Relaxed point defects in Mg5InAl9Te20 (I-4)

Each is one defect in a periodic cell, named by the atoms that it adds and removes. Nearby atoms may have rearranged, and its site needn't be the most stable one. Unless it was free, the lattice is the bulk crystal's, which may come from another functional.

One Te vacancy (Al18In2Mg10Te39, charge +2), relaxed in r2SCAN+rVV10:
69
Lattice="0 0 11.8252 13.8852 0 0 0 13.8852 0" pbc="T T T"
Al 9.72 1.405 0.012
Al 1.392 4.089 0.027
Mg 11.188 5.542 0.045
Al 12.432 9.733 0.018
Al 4.089 12.502 0.032
Mg 13.863 13.873 0.005
Mg 5.532 2.664 0.067
Te 6.199 11.932 1.531
Te 11.708 0.763 1.6
Te 7.73 1.985 1.63
Te 3.422 3.586 1.604
Te 13.306 4.75 1.63
Te 0.555 9.144 1.641
Te 10.433 10.282 1.616
Te 2.127 13.101 1.633
Te 9.078 6.365 1.778
Al 11.082 12.472 2.938
Al 2.77 1.416 2.951
Al 8.373 4.113 3.016
Al 0.018 6.923 2.972
Al 5.688 10.308 3.44
Te 0.577 2.112 4.2
Te 13.275 11.78 4.208
Te 4.943 0.768 4.291
Te 10.553 3.505 4.344
Te 6.171 4.809 4.282
Te 2.255 6.383 4.26
Te 11.729 7.519 4.337
Te 3.306 10.399 4.344
Te 8.929 13.121 4.315
Te 7.756 9.122 4.371
Mg 1.378 4.212 5.844
In 13.845 0.019 5.931
Mg 9.718 1.376 5.943
Al 5.534 2.783 5.869
Al 11.132 5.51 5.932
Al 2.786 8.319 5.947
Mg 12.514 9.703 5.888
Mg 6.927 6.91 5.951
Al 8.415 11.164 5.971
Mg 4.147 12.583 5.993
Te 3.494 3.323 7.438
Te 7.524 2.152 7.47
Te 13.129 4.95 7.52
Te 9.127 6.19 7.508
Te 4.783 7.726 7.54
Te 0.784 8.936 7.528
Te 10.437 10.586 7.529
Te 6.349 11.703 7.513
Te 11.752 0.604 7.672
Te 2.082 13.322 7.663
Al 4.112 5.5 8.76
Al 9.789 8.388 8.791
Al 6.922 0.006 8.877
Al 12.464 2.807 8.907
Al 1.433 11.107 8.88
Te 6.25 4.658 10.05
Te 7.537 9.031 10.051
Te 4.735 0.579 10.237
Te 0.761 2.136 10.232
Te 1.973 6.038 10.182
Te 11.884 7.719 10.245
Te 3.625 10.454 10.249
Te 13.129 11.696 10.238
Te 9.095 13.297 10.235
Te 10.288 3.444 10.268
In 7.466 6.643 11.421
Mg 2.161 8.448 11.399
Mg 8.383 11.095 11.781

One Te vacancy (Al18In2Mg10Te39, charge -2), relaxed in r2SCAN+rVV10:
69
Lattice="0 0 11.8252 13.8852 0 0 0 13.8852 0" pbc="T T T"
Al 1.444 4.267 0.011
Al 12.535 9.68 0.011
Mg 11.024 5.624 0.07
In 6.235 6.945 0.241
Mg 3.508 8.302 0.62
Te 3.473 3.559 1.548
Te 0.721 9.071 1.509
Te 2.195 13.132 1.533
Te 11.723 0.755 1.57
Te 7.721 1.996 1.599
Te 13.289 4.811 1.582
Te 8.864 6.337 1.617
Te 10.475 10.27 1.559
Te 6.126 11.908 1.639
Al 4.996 9.613 2.663
Al 2.827 1.403 2.905
Al 8.391 4.187 2.938
Al 0.038 6.994 2.92
Al 11.092 12.437 2.899
Te 7.369 9.116 4.128
Te 0.637 2.094 4.191
Te 13.294 11.774 4.173
Te 4.941 0.769 4.339
Te 10.549 3.527 4.333
Te 6.196 4.784 4.306
Te 2.248 6.43 4.257
Te 11.744 7.555 4.291
Te 8.943 13.072 4.27
Te 3.195 10.512 4.504
Mg 1.424 4.239 5.804
Al 8.23 10.997 5.76
Mg 9.724 1.343 5.874
Al 5.525 2.804 5.902
Al 11.127 5.568 5.902
Mg 6.939 6.999 5.867
Mg 12.537 9.701 5.898
In 0.038 13.856 5.938
Al 2.767 8.408 5.961
Mg 4.175 12.55 6.039
Te 7.563 2.127 7.441
Te 10.292 10.482 7.357
Te 3.484 3.385 7.467
Te 13.16 4.961 7.483
Te 9.122 6.209 7.464
Te 4.771 7.682 7.511
Te 6.356 11.672 7.501
Te 11.785 0.63 7.629
Te 0.75 8.886 7.589
Te 2.083 13.254 7.754
Al 6.978 13.851 8.829
Al 12.484 2.833 8.888
Al 4.225 5.49 8.908
Al 9.697 8.39 8.879
Al 1.458 11.002 8.998
Te 6.461 4.794 10.009
Te 4.813 0.609 10.179
Te 0.788 2.26 10.242
Te 11.887 7.71 10.216
Te 7.567 8.951 10.203
Te 13.119 11.698 10.239
Te 10.32 3.44 10.255
Te 9.114 13.254 10.253
Te 3.621 10.381 10.363
Te 2.278 6.355 10.5
Mg 5.628 2.806 11.708
Mg 0.02 0.028 11.787
Al 9.708 1.398 11.816
Mg 8.241 11.059 11.821
Al 4.237 12.494 11.787

One Te vacancy (Al18In2Mg10Te39, charge +1, atomic moments summing to 0.5 μB), relaxed in r2SCAN+rVV10:
69
Lattice="0 0 11.8252 13.8852 0 0 0 13.8852 0" pbc="T T T"
Al 9.699 1.409 0.019
Al 1.38 4.106 0.042
Al 12.434 9.726 0.015
Al 4.105 12.495 0.036
Mg 13.855 13.876 0.014
Mg 5.532 2.692 0.06
Mg 11.094 5.603 0.153
Te 6.211 11.953 1.546
Te 11.698 0.764 1.6
Te 7.722 1.997 1.64
Te 3.409 3.58 1.613
Te 13.29 4.773 1.635
Te 0.568 9.149 1.631
Te 10.435 10.28 1.613
Te 2.129 13.096 1.628
Te 8.995 6.398 1.852
Al 2.757 1.413 2.949
Al 11.084 12.465 2.931
Al 8.381 4.149 3.01
Al 0.025 6.936 2.979
Al 5.701 10.313 3.444
Te 0.55 2.101 4.178
Te 13.279 11.789 4.212
Te 4.926 0.77 4.295
Te 6.166 4.782 4.307
Te 2.258 6.389 4.263
Te 3.309 10.396 4.342
Te 8.934 13.112 4.305
Te 10.537 3.488 4.368
Te 11.75 7.537 4.352
Te 7.757 9.111 4.376
Mg 1.353 4.207 5.814
In 13.838 0.027 5.941
Mg 9.704 1.358 5.949
Al 5.518 2.777 5.895
Al 11.122 5.513 5.923
Mg 12.526 9.71 5.9
Mg 6.907 6.892 5.96
Al 2.801 8.32 5.955
Al 8.413 11.157 5.967
Mg 4.145 12.582 5.986
Te 3.442 3.313 7.415
Te 7.523 2.137 7.474
Te 13.119 4.947 7.512
Te 9.139 6.249 7.499
Te 0.795 8.949 7.535
Te 10.453 10.62 7.509
Te 6.34 11.705 7.497
Te 4.768 7.705 7.561
Te 11.747 0.607 7.687
Te 2.083 13.33 7.665
Al 4.071 5.472 8.78
Al 9.741 8.47 8.829
Al 12.465 2.813 8.918
Al 1.441 11.118 8.892
Al 6.924 13.882 8.875
Te 6.131 4.666 10.085
Te 7.51 9.043 10.075
Te 4.743 0.572 10.248
Te 1.899 6.034 10.16
Te 13.131 11.7 10.242
Te 9.089 13.294 10.25
Te 0.758 2.141 10.252
Te 10.317 3.455 10.309
Te 11.861 7.723 10.255
Te 3.63 10.45 10.251
In 8.105 6.403 10.971
Mg 2.173 8.426 11.387
Mg 8.367 11.061 11.766

One Mg vacancy (Al18In2Mg9Te40, charge -1, atomic moments summing to 0.6 μB), relaxed in r2SCAN+rVV10:
69
Lattice="0 0 11.8252 13.8852 0 0 0 13.8852 0" pbc="T T T"
Al 9.719 1.402 0.012
Mg 11.136 5.567 0.018
In 6.875 6.947 0.042
Al 12.518 9.708 0.039
Te 0.715 9.024 1.412
Te 4.65 7.69 1.498
Te 11.715 0.754 1.6
Te 7.72 2.005 1.613
Te 3.422 3.595 1.568
Te 13.291 4.753 1.592
Te 10.448 10.282 1.572
Te 6.174 11.916 1.613
Te 2.181 13.125 1.591
Te 9.048 6.343 1.712
Al 2.799 1.427 2.91
Al 0.024 6.988 2.868
Al 5.481 9.719 2.909
Al 11.092 12.438 2.925
Al 8.371 4.16 2.988
Te 13.313 11.732 4.146
Te 0.613 2.099 4.209
Te 4.933 0.784 4.326
Te 6.168 4.804 4.295
Te 2.167 6.368 4.303
Te 11.756 7.547 4.312
Te 7.667 9.099 4.292
Te 3.345 10.367 4.334
Te 8.954 13.099 4.318
Te 10.537 3.531 4.358
Mg 9.715 1.375 5.931
Al 5.512 2.807 5.901
Mg 1.389 4.207 5.88
Al 11.145 5.565 5.927
Mg 6.922 6.955 5.927
Al 2.771 8.349 5.926
Mg 12.541 9.7 5.901
Al 8.317 11.087 5.896
Mg 4.175 12.489 5.935
In 0.043 13.834 5.909
Te 7.532 2.172 7.48
Te 3.502 3.374 7.5
Te 13.143 4.956 7.544
Te 9.124 6.183 7.497
Te 4.758 7.699 7.523
Te 0.785 8.935 7.545
Te 10.36 10.518 7.457
Te 6.334 11.706 7.522
Te 11.795 0.598 7.613
Te 2.127 13.222 7.675
Al 6.935 0.008 8.865
Al 12.481 2.789 8.896
Al 4.097 5.539 8.919
Al 9.743 8.365 8.857
Al 1.462 11.036 9.017
Te 6.354 4.832 10.099
Te 7.546 9.044 10.109
Te 4.778 0.594 10.241
Te 0.773 2.171 10.233
Te 10.303 3.422 10.248
Te 11.89 7.723 10.225
Te 13.092 11.711 10.235
Te 9.108 13.293 10.233
Te 2.095 6.299 10.397
Te 3.517 10.321 10.457
Mg 5.565 2.776 11.803
Al 1.412 4.218 11.78
Mg 8.303 11.119 11.807
Al 4.168 12.436 11.802
Mg 0.005 13.87 11.821

One Al vacancy (Al17In2Mg10Te40, charge -3), relaxed in r2SCAN+rVV10:
69
Lattice="0 0 11.8252 13.8852 0 0 0 13.8852 0" pbc="T T T"
Mg 0.019 0.016 0.033
Al 9.715 1.41 0.011
Mg 5.545 2.751 0.022
In 6.873 6.955 0.007
Mg 2.76 8.32 0.017
Al 4.171 12.448 0.004
Te 13.242 4.748 1.536
Te 11.701 0.76 1.613
Te 7.727 1.997 1.63
Te 3.41 3.6 1.589
Te 0.57 9.043 1.588
Te 10.454 10.292 1.56
Te 6.205 11.891 1.559
Te 2.183 13.118 1.607
Te 9.042 6.336 1.697
Te 4.819 7.596 1.756
Al 2.799 1.423 2.931
Al 11.091 12.441 2.946
Al 8.362 4.164 3.006
Al 0.055 6.841 3.024
Al 5.44 9.838 3.074
Te 0.618 2.118 4.206
Te 13.271 11.735 4.197
Te 4.939 0.777 4.314
Te 6.196 4.804 4.34
Te 11.701 7.547 4.311
Te 7.707 9.11 4.314
Te 8.944 13.101 4.323
Te 10.534 3.531 4.361
Te 2.127 6.492 4.401
Te 3.371 10.278 4.427
Mg 1.468 4.297 5.788
Mg 4.107 12.42 5.844
Mg 9.711 1.377 5.928
Al 5.503 2.793 5.894
Al 11.135 5.579 5.929
Al 8.327 11.079 5.91
In 0.052 13.853 5.899
Mg 6.841 7.015 6.025
Mg 12.622 9.63 5.992
Te 4.659 7.662 7.438
Te 7.532 2.169 7.476
Te 3.512 3.334 7.493
Te 13.145 4.927 7.497
Te 9.116 6.18 7.5
Te 0.886 8.978 7.455
Te 10.374 10.525 7.46
Te 6.321 11.736 7.485
Te 11.79 0.601 7.608
Te 2.122 13.292 7.657
Al 6.93 0.001 8.846
Al 4.252 5.57 8.769
Al 9.742 8.368 8.826
Al 1.328 11.03 8.829
Al 12.476 2.8 8.872
Te 7.543 9.047 10.08
Te 0.761 2.172 10.236
Te 10.295 3.419 10.233
Te 6.366 4.778 10.162
Te 2.066 6.15 10.21
Te 11.895 7.729 10.192
Te 3.539 10.473 10.243
Te 9.106 13.306 10.224
Te 4.782 0.595 10.251
Te 13.103 11.763 10.286
Al 1.399 4.201 11.808
Mg 11.109 5.592 11.808
Al 12.505 9.716 11.816
Mg 8.325 11.103 11.773

One Al vacancy (Al17In2Mg10Te40, charge -2, atomic moments summing to 0.6 μB), relaxed in r2SCAN+rVV10:
69
Lattice="0 0 11.8252 13.8852 0 0 0 13.8852 0" pbc="T T T"
Al 9.714 1.406 0.011
Mg 5.544 2.767 0.02
In 6.877 6.951 0.012
Mg 2.763 8.319 0.019
Al 4.168 12.445 0.002
Mg 0.025 13.879 0.016
Te 10.456 10.286 1.547
Te 11.712 0.75 1.597
Te 7.725 2.002 1.625
Te 3.408 3.62 1.604
Te 13.274 4.785 1.567
Te 0.586 9.066 1.599
Te 6.178 11.868 1.582
Te 2.186 13.106 1.616
Te 9.045 6.342 1.694
Te 4.81 7.587 1.765
Al 2.8 1.425 2.928
Al 11.089 12.439 2.933
Al 8.366 4.165 2.998
Al 0.035 6.894 3.048
Al 5.45 9.804 3.097
Te 0.607 2.108 4.189
Te 13.274 11.738 4.192
Te 4.955 0.787 4.293
Te 6.195 4.803 4.335
Te 11.681 7.549 4.325
Te 7.719 9.111 4.318
Te 8.945 13.103 4.314
Te 10.538 3.525 4.351
Te 2.12 6.499 4.47
Te 3.358 10.297 4.463
Mg 1.442 4.241 5.81
Mg 9.711 1.376 5.928
Al 5.52 2.79 5.893
Al 11.131 5.56 5.931
Al 8.327 11.093 5.911
Mg 4.131 12.475 5.852
In 0.03 13.859 5.901
Mg 6.89 6.994 6.006
Mg 12.559 9.66 5.969
Te 4.657 7.654 7.385
Te 0.868 8.959 7.404
Te 7.535 2.168 7.486
Te 3.514 3.319 7.486
Te 13.144 4.928 7.503
Te 9.123 6.17 7.514
Te 10.36 10.538 7.483
Te 6.317 11.735 7.487
Te 11.784 0.6 7.621
Te 2.124 13.309 7.645
Al 4.221 5.554 8.755
Al 9.737 8.367 8.832
Al 1.382 11.04 8.796
Al 6.926 0.002 8.858
Al 12.477 2.798 8.883
Te 6.347 4.798 10.142
Te 7.521 9.037 10.071
Te 0.766 2.178 10.247
Te 10.303 3.423 10.248
Te 2.058 6.163 10.2
Te 11.909 7.732 10.181
Te 3.558 10.457 10.23
Te 13.139 11.724 10.249
Te 9.101 13.296 10.231
Te 4.773 0.598 10.258
Al 1.404 4.21 11.811
Mg 11.127 5.593 11.818
Al 12.512 9.712 11.814
Mg 8.305 11.098 11.778

One In vacancy (Al18InMg10Te40, charge -3), relaxed in r2SCAN+rVV10:
69
Lattice="0 0 11.8252 13.8852 0 0 0 13.8852 0" pbc="T T T"
Mg 11.152 5.557 0.043
Mg 2.735 8.33 0.04
Al 4.132 12.484 0
Te 3.448 3.582 1.543
Te 10.433 10.3 1.543
Te 11.703 0.725 1.595
Te 7.722 2.007 1.582
Te 13.305 4.759 1.622
Te 0.582 9.127 1.62
Te 6.163 11.874 1.578
Te 2.181 13.154 1.601
Te 9.054 6.332 1.732
Te 4.828 7.549 1.733
Al 2.72 1.485 3.017
Al 8.378 4.129 3.004
Al 0.002 6.943 2.966
Al 5.504 9.754 3.003
Al 11.161 12.399 3.015
Te 4.967 0.762 4.282
Te 6.184 4.76 4.33
Te 2.154 6.327 4.346
Te 11.738 7.562 4.347
Te 7.702 9.127 4.327
Te 8.918 13.127 4.284
Te 0.635 1.879 4.361
Te 10.528 3.498 4.359
Te 3.359 10.391 4.362
Te 13.247 12.011 4.359
Mg 1.291 4.045 5.796
Mg 12.599 9.845 5.797
Al 5.53 2.73 5.902
Al 11.155 5.532 5.914
Mg 6.946 6.943 5.908
Al 2.73 8.356 5.917
Al 8.354 11.156 5.9
Mg 9.842 1.289 6.021
Mg 4.046 12.599 6.022
Te 12.003 0.635 7.465
Te 7.559 2.152 7.471
Te 3.497 3.356 7.46
Te 13.125 4.965 7.529
Te 9.127 6.181 7.491
Te 4.761 7.7 7.485
Te 0.76 8.915 7.536
Te 10.387 10.526 7.456
Te 6.326 11.731 7.472
Te 1.878 13.247 7.457
Al 6.942 -0.001 8.849
Al 12.4 2.722 8.803
Al 4.132 5.506 8.813
Al 9.757 8.377 8.813
Al 1.487 11.162 8.802
Te 6.336 4.832 10.086
Te 7.554 9.056 10.084
Te 4.762 0.582 10.2
Te 0.73 2.182 10.22
Te 2.01 6.164 10.237
Te 11.879 7.723 10.239
Te 13.158 11.703 10.219
Te 9.125 13.306 10.196
Te 10.303 3.454 10.276
Te 3.587 10.436 10.275
Mg 0.002 -0.001 11.821
Al 9.752 1.404 11.822
Mg 5.557 2.737 11.778
Al 1.402 4.134 11.819
In 6.942 6.946 11.822
Al 12.483 9.754 11.821
Mg 8.329 11.152 11.775

One In vacancy (Al18InMg10Te40, charge -2, atomic moments summing to 0.6 μB), relaxed in r2SCAN+rVV10:
69
Lattice="0 0 11.8252 13.8852 0 0 0 13.8852 0" pbc="T T T"
Mg 11.156 5.54 0.033
Mg 2.733 8.347 0.033
Te 11.719 0.744 1.606
Te 7.722 2.002 1.574
Te 3.429 3.567 1.56
Te 13.309 4.748 1.632
Te 0.58 9.147 1.634
Te 10.463 10.328 1.577
Te 6.16 11.879 1.574
Te 2.17 13.145 1.608
Te 9.06 6.323 1.718
Te 4.824 7.556 1.723
Al 2.74 1.456 3.026
Al 8.375 4.127 2.995
Al 0.002 6.946 2.966
Al 5.507 9.754 2.995
Al 11.151 12.445 3.037
Te 4.983 0.763 4.286
Te 6.184 4.765 4.323
Te 2.165 6.339 4.331
Te 11.724 7.55 4.332
Te 7.702 9.123 4.32
Te 8.91 13.129 4.296
Te 0.651 1.868 4.418
Te 10.53 3.498 4.357
Te 3.356 10.387 4.359
Te 13.264 11.985 4.402
Mg 1.308 4.095 5.805
Mg 12.566 9.785 5.824
Al 5.531 2.745 5.901
Al 11.14 5.532 5.917
Mg 6.944 6.943 5.911
Al 2.747 8.353 5.919
Al 8.349 11.14 5.901
Mg 9.79 1.317 6.01
Mg 4.101 12.576 5.997
Te 11.986 0.624 7.421
Te 1.872 13.244 7.391
Te 7.547 2.164 7.489
Te 3.493 3.357 7.457
Te 13.126 4.975 7.523
Te 9.123 6.18 7.5
Te 4.764 7.702 7.499
Te 0.759 8.906 7.527
Te 10.382 10.528 7.462
Te 6.333 11.72 7.489
Al 12.437 2.729 8.778
Al 4.127 5.508 8.824
Al 9.757 8.374 8.824
Al 1.447 11.148 8.787
Al 6.941 0 8.852
Te 6.329 4.826 10.092
Te 7.562 9.063 10.101
Te 4.741 0.579 10.183
Te 0.744 2.17 10.208
Te 10.33 3.425 10.25
Te 2.001 6.166 10.242
Te 11.884 7.725 10.246
Te 3.563 10.463 10.247
Te 13.144 11.719 10.211
Te 9.136 13.306 10.192
Mg 0.003 0.003 11.821
Al 9.755 1.402 11.822
Mg 5.543 2.733 11.779
Al 1.4 4.132 11.817
In 6.94 6.943 11.821
Al 12.485 9.758 11.822
Mg 8.345 11.155 11.791
Al 4.129 12.488 11.824

One interstitial Te atom (Al18In2Mg10Te41, charge -2), relaxed in r2SCAN+rVV10:
71
Lattice="0 0 11.8252 13.8852 0 0 0 13.8852 0" pbc="T T T"
Al 1.143 4.252 0.066
Mg 11.106 5.601 0.082
Mg 2.655 8.168 0.118
Te 7.543 2.103 1.448
Te 3.279 3.476 1.515
Te 10.371 10.283 1.51
Te 11.63 0.742 1.565
Te 0.488 9.142 1.625
Te 6.106 12.087 1.571
Te 2.045 13.054 1.554
Te 8.932 6.364 1.667
Te 13.096 4.693 1.815
Te 4.841 7.888 1.959
Al 2.659 1.358 2.891
Al 8.271 4.158 2.897
Al 11.021 12.424 2.884
Al 13.791 6.951 2.951
Al 5.422 10.031 3.085
Te 6.095 4.762 4.247
Te 7.698 9.326 4.239
Te 13.206 11.763 4.196
Te 8.906 13.161 4.239
Te 4.821 0.738 4.259
Te 0.554 2.087 4.279
Te 10.409 3.533 4.299
Te 2.107 6.375 4.278
Te 11.641 7.596 4.302
Te 3.231 10.555 4.465
Mg 6.921 7.056 5.63
Mg 9.79 1.343 5.841
Al 5.462 2.741 5.806
Al 11.054 5.56 5.835
Mg 1.371 4.237 5.895
Al 2.76 8.374 5.86
Mg 12.452 9.705 5.932
Al 8.32 11.205 5.916
In 13.83 13.839 5.957
Mg 4.129 12.604 6.069
Te 7.484 1.853 7.213
Te 9.073 6.376 7.308
Te 4.843 7.743 7.332
Te 13.029 4.933 7.43
Te 3.543 3.417 7.471
Te 0.76 8.932 7.5
Te 10.34 10.649 7.498
Te 6.285 11.639 7.538
Te 11.729 0.611 7.666
Te 2.025 13.303 7.739
Al 4.844 5.41 8.593
Al 9.578 8.489 8.813
Al 12.521 2.796 8.893
Al 1.397 11.047 8.935
Al 6.855 13.823 8.873
Te 7.089 4.423 9.532
Te 7.399 8.995 10.124
Te 4.728 0.658 10.22
Te 11.696 7.74 10.167
Te 13.061 11.674 10.212
Te 9.031 13.277 10.248
Te 0.77 2.177 10.27
Te 10.413 3.422 10.29
Te 1.063 6.264 10.33
Te 3.512 10.389 10.325
Te 4.186 6.02 11.01
Mg 5.478 3.148 11.488
In 6.85 6.598 11.587
Al 9.618 1.423 11.816
Al 12.406 9.677 11.792
Mg 8.164 11.072 11.795
Al 4.085 12.515 11.789
Mg 13.799 13.878 11.767

One interstitial Te atom (Al18In2Mg10Te41, charge -1, atomic moments summing to 0.6 μB), relaxed in r2SCAN+rVV10:
71
Lattice="0 0 11.8252 13.8852 0 0 0 13.8852 0" pbc="T T T"
Al 1.111 4.225 0.109
Mg 11.05 5.591 0.084
Mg 2.659 8.254 0.127
Te 7.554 2.079 1.467
Te 10.39 10.304 1.522
Te 11.634 0.761 1.56
Te 3.258 3.51 1.554
Te 6.129 12.036 1.559
Te 2.059 13.061 1.554
Te 8.91 6.367 1.677
Te 0.491 9.162 1.666
Te 13.055 4.7 1.817
Te 4.836 7.795 1.908
Al 2.672 1.356 2.906
Al 8.277 4.15 2.9
Al 11.03 12.453 2.896
Al 13.775 6.954 2.957
Al 5.479 9.966 3.052
Te 4.859 0.72 4.233
Te 6.095 4.754 4.238
Te 7.74 9.295 4.233
Te 13.214 11.768 4.196
Te 0.548 2.079 4.258
Te 10.409 3.517 4.315
Te 2.1 6.368 4.269
Te 11.629 7.59 4.317
Te 8.902 13.167 4.261
Te 3.269 10.503 4.392
Mg 6.986 7.02 5.627
Al 5.479 2.723 5.785
Al 11.067 5.545 5.848
Al 2.764 8.367 5.841
Mg 9.744 1.357 5.891
Mg 1.365 4.215 5.868
Mg 12.465 9.704 5.926
Al 8.332 11.196 5.913
Mg 4.12 12.577 6.011
In 13.817 13.844 5.959
Te 7.482 2.004 7.323
Te 4.885 7.768 7.283
Te 3.547 3.391 7.436
Te 13.053 4.925 7.443
Te 9.079 6.298 7.355
Te 0.78 8.926 7.494
Te 10.342 10.61 7.505
Te 6.293 11.691 7.508
Te 11.719 0.595 7.678
Te 2.04 13.3 7.708
Al 4.833 5.421 8.459
Al 9.607 8.44 8.813
Al 12.499 2.787 8.888
Al 1.41 11.053 8.921
Al 6.858 13.861 8.871
Te 6.997 4.522 9.704
Te 7.421 9.024 10.099
Te 4.708 0.644 10.217
Te 11.73 7.727 10.201
Te 13.082 11.677 10.212
Te 9.036 13.293 10.23
Te 0.771 2.202 10.256
Te 10.376 3.427 10.267
Te 3.539 10.395 10.301
Te 1.099 6.313 10.396
Te 4.022 5.944 10.829
Mg 5.429 3.055 11.565
In 6.739 6.765 11.692
Mg 13.808 0.007 11.77
Al 9.62 1.425 11.811
Al 12.428 9.696 11.81
Mg 8.212 11.091 11.775
Al 4.096 12.504 11.797

One interstitial Mg atom (Al18In2Mg11Te40, charge +2), relaxed in r2SCAN+rVV10:
71
Lattice="0 0 11.8252 13.8852 0 0 0 13.8852 0" pbc="T T T"
Al 9.69 1.406 0.029
Mg 5.579 2.737 0.016
Al 1.394 4.145 0.006
In 6.958 6.883 0.014
Mg 11.091 5.545 0.05
Te 0.567 8.9 1.438
Te 2.181 13.273 1.442
Te 11.705 0.767 1.624
Te 7.706 1.958 1.645
Te 3.425 3.594 1.582
Te 13.271 4.726 1.601
Te 10.443 10.243 1.602
Te 6.174 11.887 1.635
Te 9.05 6.319 1.764
Te 4.834 7.498 1.752
Al 5.61 9.684 2.933
Mg 1.39 11.078 2.937
Al 10.99 12.468 2.871
Al 2.811 1.493 3.017
Al 8.363 4.112 3.006
Al 13.854 6.826 3.049
Te 0.566 2.111 4.197
Te 4.957 0.749 4.302
Te 10.545 3.489 4.344
Te 6.166 4.741 4.32
Te 2.186 6.305 4.338
Te 11.686 7.51 4.332
Te 7.736 9.073 4.337
Te 8.902 13.1 4.318
Te 13.071 11.798 4.419
Te 3.53 10.317 4.525
Mg 9.705 1.367 5.933
Al 5.551 2.756 5.918
Mg 1.365 4.156 5.95
Al 11.079 5.498 5.943
Mg 6.933 6.896 5.914
Al 8.344 11.088 5.913
In 0.024 0.114 6.042
Al 2.746 8.224 6.019
Mg 12.439 9.556 6.029
Mg 4.24 12.606 6.052
Te 7.552 2.155 7.508
Te 3.513 3.279 7.492
Te 13.091 4.949 7.534
Te 9.08 6.132 7.524
Te 4.78 7.653 7.548
Te 10.33 10.508 7.536
Te 6.373 11.687 7.547
Te 0.763 8.891 7.576
Te 11.741 0.602 7.689
Te 2.118 13.266 7.701
Al 12.415 2.824 8.927
Al 4.156 5.438 8.852
Al 9.68 8.323 8.854
Al 1.421 11.053 8.92
Al 6.989 13.873 8.881
Te 6.349 4.776 10.119
Te 7.499 9.02 10.13
Te 4.806 0.582 10.236
Te 0.746 2.182 10.208
Te 1.996 6.112 10.198
Te 11.85 7.677 10.213
Te 3.607 10.421 10.242
Te 13.104 11.692 10.218
Te 10.247 3.432 10.278
Te 9.136 13.271 10.272
Mg 13.753 0.044 11.729
Mg 2.883 8.217 11.761
Al 12.381 9.709 11.755
Mg 8.313 11.09 11.8
Al 4.255 12.434 11.774

One interstitial Mg atom (Al18In2Mg11Te40, charge +1, atomic moments summing to 0.6 μB), relaxed in r2SCAN+rVV10:
71
Lattice="0 0 11.8252 13.8852 0 0 0 13.8852 0" pbc="T T T"
Al 9.695 1.405 0.034
Mg 5.614 2.754 0.019
Al 1.395 4.148 0.004
In 6.953 6.879 0.014
Mg 11.076 5.577 0.051
Te 0.559 8.893 1.428
Te 2.188 13.295 1.448
Te 3.457 3.624 1.549
Te 10.378 10.192 1.535
Te 11.693 0.717 1.619
Te 13.258 4.758 1.569
Te 6.176 11.885 1.642
Te 7.715 1.962 1.661
Te 9.035 6.324 1.781
Te 4.847 7.49 1.783
Al 10.963 12.391 2.832
Al 5.602 9.695 2.95
Mg 1.352 11.09 2.92
Al 2.796 1.554 3.015
Al 8.373 4.108 3.026
Al 13.85 6.829 3.046
Te 0.568 2.229 4.099
Te 4.932 0.745 4.304
Te 6.168 4.729 4.335
Te 2.181 6.314 4.336
Te 11.684 7.499 4.337
Te 13.007 11.738 4.344
Te 8.903 13.093 4.308
Te 10.551 3.472 4.351
Te 7.729 9.08 4.353
Te 3.511 10.344 4.52
Al 5.54 2.736 5.924
Mg 1.355 4.144 5.921
Al 11.096 5.485 5.942
Mg 6.93 6.895 5.917
Al 8.352 11.101 5.919
In 0.117 0.106 6.042
Mg 9.736 1.339 5.954
Al 2.73 8.244 6.005
Mg 12.443 9.572 5.996
Mg 4.205 12.621 6.099
Te 7.553 2.142 7.496
Te 3.499 3.278 7.492
Te 13.097 4.95 7.541
Te 9.086 6.13 7.51
Te 4.765 7.651 7.531
Te 10.343 10.515 7.536
Te 6.375 11.689 7.542
Te 0.763 8.912 7.57
Te 11.72 0.619 7.727
Te 2.242 13.262 7.89
Al 4.148 5.437 8.842
Al 9.681 8.326 8.834
Al 12.381 2.819 8.922
Al 1.485 11.046 8.949
Al 6.993 13.869 8.883
Te 6.354 4.785 10.098
Te 7.486 8.998 10.103
Te 0.721 2.196 10.214
Te 1.997 6.116 10.193
Te 11.845 7.678 10.19
Te 13.137 11.675 10.221
Te 4.85 0.59 10.28
Te 10.235 3.453 10.308
Te 3.646 10.371 10.293
Te 9.131 13.271 10.278
Mg 13.76 0.038 11.725
Al 12.37 9.705 11.743
Mg 2.888 8.188 11.794
Mg 8.27 11.085 11.761
Al 4.247 12.429 11.785
